Relaxed structures: InAs/Al0.5625Ga0.4375As0.4375Sb0.5625 on GaSb(001)

Each layer is strained to the substrate's lattice, and an alloy is one quasirandom cell.

A superlattice of the two layers (Al14As34Ga10In24Sb14), relaxed in r2SCAN:
96
Lattice="8.6394 0 0 0 8.6394 0 0 0 35.4431" pbc="T T T"
In 0.002 0.003 0.716
In 0.029 4.318 0.673
In 4.3 4.338 0.831
In 4.329 8.622 0.881
As 6.525 4.327 2.248
As 2.12 4.325 2.295
As 2.121 8.634 2.304
As 6.53 8.633 2.307
In 2.139 2.161 3.808
In 6.507 2.176 3.791
In 2.134 6.479 3.818
In 6.512 6.464 3.804
As 4.327 2.164 5.29
As 8.638 2.165 5.341
As 4.326 6.475 5.294
As -0.001 6.476 5.354
In 4.323 0.001 6.813
In 4.321 4.319 6.82
In -0.001 0.004 6.85
In 0.002 4.317 6.858
As 2.17 0.001 8.349
As 6.472 0.001 8.349
As 2.17 4.318 8.352
As 6.472 4.318 8.35
In 2.163 2.162 9.869
In 6.476 2.16 9.864
In 2.161 6.477 9.866
In 6.478 6.479 9.861
As 4.323 2.164 11.381
As 8.635 2.164 11.382
As 4.323 6.474 11.375
As 8.635 6.475 11.382
In 8.638 0.001 12.891
In 4.331 4.321 12.898
In 8.624 4.319 12.911
In 4.319 8.637 12.877
As 2.166 4.32 14.399
As 6.468 4.32 14.45
As 2.167 8.637 14.39
As 6.469 8.638 14.397
In 6.459 2.131 15.941
In 2.175 2.154 15.9
In 2.168 6.483 15.905
In 6.464 6.508 15.942
As 0.016 2.139 17.419
As 0.013 6.497 17.424
As 4.296 2.142 17.486
As 4.297 6.498 17.482
Al 0.01 4.317 18.661
Al 4.306 4.321 18.748
Ga 0.065 0 18.75
Ga 4.225 -0.001 18.832
Sb 2.119 4.325 20.244
Sb 6.519 4.324 20.23
As 2.103 8.636 20.193
Sb 6.508 8.636 20.24
Al 2.038 2.032 21.63
Al 2.048 6.61 21.65
Ga 6.594 2.159 21.739
Al 6.604 6.479 21.784
As 0.036 2.126 23.12
Sb 4.294 2.129 23.082
As 0.048 6.517 23.141
Sb 4.287 6.519 23.139
Al 0.107 4.312 24.408
Al 0.012 0.012 24.5
Al 4.184 4.296 24.589
Ga 4.324 0.035 24.654
As 2.12 0.022 25.884
As 6.53 0.023 25.888
As 2.094 4.294 25.906
Sb 6.515 4.31 25.91
Al 2.138 6.495 27.158
Ga 2.066 2.132 27.267
Ga 6.503 6.614 27.289
Ga 6.59 2.042 27.35
As 0.039 2.107 28.724
Sb 4.297 2.118 28.746
Sb 0.036 6.515 28.748
Sb 4.287 6.525 28.741
Al 0.01 4.192 30.079
Ga 0.11 0.096 30.207
Al 4.32 4.318 30.232
Ga 4.193 0.007 30.338
As 2.096 0.026 31.725
Sb 6.524 0.02 31.677
Sb 2.105 4.302 31.693
Sb 6.544 4.291 31.686
Al 2.03 6.584 33.117
Al 2.053 2.063 33.161
Ga 6.578 2.145 33.225
Al 6.625 6.484 33.199
Sb 4.308 6.504 34.533
As 0.016 2.138 34.587
Sb 4.309 2.137 34.596
As 0.029 6.502 34.585
